Relaxed surfaces of K4In2O3 (C2/m)

Miller indices refer to the conventional cell with roughly a = 6.7 Å, b = 10.4 Å, c = 6.1 Å, beta = 99.5°. A slab's termination, or an adsorbate's site, needn't be the most stable one. Unless it was free, the lattice is the bulk crystal's, which may come from another functional.

A (110) slab (6 In, 12 K and 9 O atoms), relaxed in r2SCAN+rVV10:
27
Lattice="6.0924 0 0 0.5937 6.154 0 0 0 31.6819" pbc="T T F"
K 5.601 5.575 7.925
In 1.909 0.591 9.292
O 3.74 4.954 9.545
K 4.773 2.484 9.6
O 0.009 0.034 10.262
K 1.84 3.735 10.88
O 3.036 1.32 11.062
In 4.822 5.626 11.3
K 1.25 0.429 12.781
K 4.246 2.277 13.353
In 1.293 3.244 14.878
O 2.452 1.378 15.047
K 4.263 5.099 15.15
O 5.499 2.641 15.841
K 0.642 0.183 16.532
O 2.453 3.905 16.635
In 3.612 2.038 16.804
K 0.659 3.005 18.329
K 3.656 4.853 18.901
In 0.677 5.81 20.382
O 1.869 3.963 20.62
K 3.065 1.547 20.802
O 4.896 5.248 21.42
O 1.166 0.328 22.137
K 6.225 2.799 22.082
In 2.996 4.691 22.39
K 5.99 5.861 23.757

A (111) slab (6 In, 12 K and 9 O atoms), relaxed in r2SCAN+rVV10:
27
Lattice="6.1826 0 0 1.9869 8.8672 0 0 0 26.0876" pbc="T T F"
K 1.178 3.202 7.785
K 4.737 7.674 8.221
O 2.491 1.213 8.764
In 4.061 2.468 9.003
O 2.855 4.156 9.568
In 1.964 6.109 9.682
K 0.653 0.631 10.376
O 3.641 7.138 10.653
K 5.068 4.977 10.825
K 5.954 8.222 11.474
O 7.337 5.959 11.749
K 2.006 3.457 11.948
In 2.861 6.903 12.695
O 0 0 13.044
In 5.308 1.965 13.392
K 6.164 5.41 14.14
O 0.832 2.908 14.338
K 2.216 0.645 14.614
K 3.102 3.89 15.262
O 4.528 1.729 15.435
K 7.517 8.236 15.711
In 6.205 2.758 16.406
O 5.315 4.711 16.52
In 4.109 6.399 17.085
O 5.678 7.654 17.324
K 3.433 1.193 17.867
K 6.991 5.665 18.303

A (131) slab (10 In, 20 K and 15 O atoms), relaxed in r2SCAN+rVV10:
45
Lattice="8.2528 0 0 2.231 9.5527 0 0 0 26.6635" pbc="T T F"
In 5.693 3.973 7.7
K 3.814 6.771 7.674
K 9.126 4.964 7.904
K 7.58 0.47 7.962
O 3.663 4.275 8.039
K 3.126 1.79 8.15
O 9.366 7.531 8.274
O 6.408 5.851 8.375
In 7.187 7.866 8.363
In 9.681 7.554 10.421
O 8.244 0.058 10.605
K 5.594 0.974 10.608
K 3.509 4.329 10.649
O 7.531 7.988 10.578
O 2.979 1.685 10.805
K 4.874 8.567 10.807
In 0.806 2.063 10.863
K 7.029 5.429 10.884
In 3.229 1.683 12.998
O 1.063 2.103 13.046
K 1.413 4.684 13.187
O 4.059 3.695 13.332
K 7.584 7.864 13.303
K 2.766 9.078 13.36
K 6.705 2.705 13.477
O 7.056 5.287 13.618
In 4.89 5.706 13.666
K 1.09 1.96 15.78
In 7.312 5.326 15.8
O 5.14 5.704 15.858
K 5.475 8.375 15.856
K 4.61 3.061 16.014
K 2.524 6.416 16.056
O 8.128 7.332 16.058
O 2.819 8.954 16.086
In 8.921 9.388 16.242
O 1.711 1.539 18.288
In 3.163 9.077 18.301
O 9.237 9.411 18.39
K 4.992 5.6 18.513
O 4.456 3.115 18.624
K 8.791 6.919 18.701
K 7.245 2.425 18.76
K 4.305 0.619 18.989
In 2.426 3.416 18.963

A (010) slab (6 In, 12 K and 9 O atoms), relaxed in r2SCAN+rVV10:
27
Lattice="6.0924 0 0 1.1873 6.5754 0 0 0 29.3386" pbc="T T F"
K 4.962 1.659 7.783
K 2.318 4.917 7.783
O 3.046 0 8.072
O 0 0 9.504
In 1.913 1.16 9.494
In 5.367 5.415 9.494
O 3.046 0 11.004
K 4.86 1.9 11.178
K 2.42 4.676 11.178
K 1.832 1.383 12.997
K 5.448 5.192 12.997
O 3.64 3.288 13.177
In 4.8 2.156 14.669
O 0.594 3.288 14.669
In 2.48 4.42 14.669
O 3.64 3.288 16.161
K 1.832 1.383 16.342
K 5.448 5.192 16.342
K 4.86 1.9 18.16
K 2.42 4.676 18.16
O 3.046 0 18.335
O 0 0 19.835
In 1.913 1.16 19.845
In 5.367 5.415 19.845
O 3.046 0 21.266
K 4.962 1.659 21.556
K 2.318 4.917 21.556

A (110) slab (8 In, 16 K and 12 O atoms), relaxed in r2SCAN+rVV10 with the first 16 atoms held:
36
Lattice="6.0924 0 0 0.5937 6.154 0 0 0 37.2403" pbc="T T F"
In 1.3 3.26 14.861
O 2.453 1.356 15.029
K 4.264 5.079 15.141
O 5.499 2.641 15.841
K 0.641 0.203 16.541
O 2.453 3.926 16.653
In 3.606 2.022 16.82
K 0.641 3.055 18.343
K 3.67 4.868 18.897
In 0.706 5.901 20.42
O 1.859 3.997 20.587
K 3.077 1.566 20.699
O 4.905 5.282 21.399
K 6.14 2.844 22.099
O 1.265 0.413 22.211
In 3.012 4.663 22.379
K 5.611 5.568 7.919
In 1.916 0.585 9.286
O 3.747 4.947 9.536
K 4.78 2.476 9.593
O 0.017 0.028 10.257
K 1.848 3.729 10.872
O 3.045 1.312 11.056
In 4.829 5.617 11.292
K 1.256 0.423 12.777
K 4.254 2.257 13.357
K 6.15 5.666 23.883
K 2.462 1.346 24.463
In 5.575 2.306 25.949
O 0.673 0.458 26.184
K 2.463 4.194 26.368
O 3.701 1.741 26.983
K 5.624 5.447 27.647
O 0.565 2.976 27.705
In 1.802 1.185 27.954
K 4.793 2.356 29.321
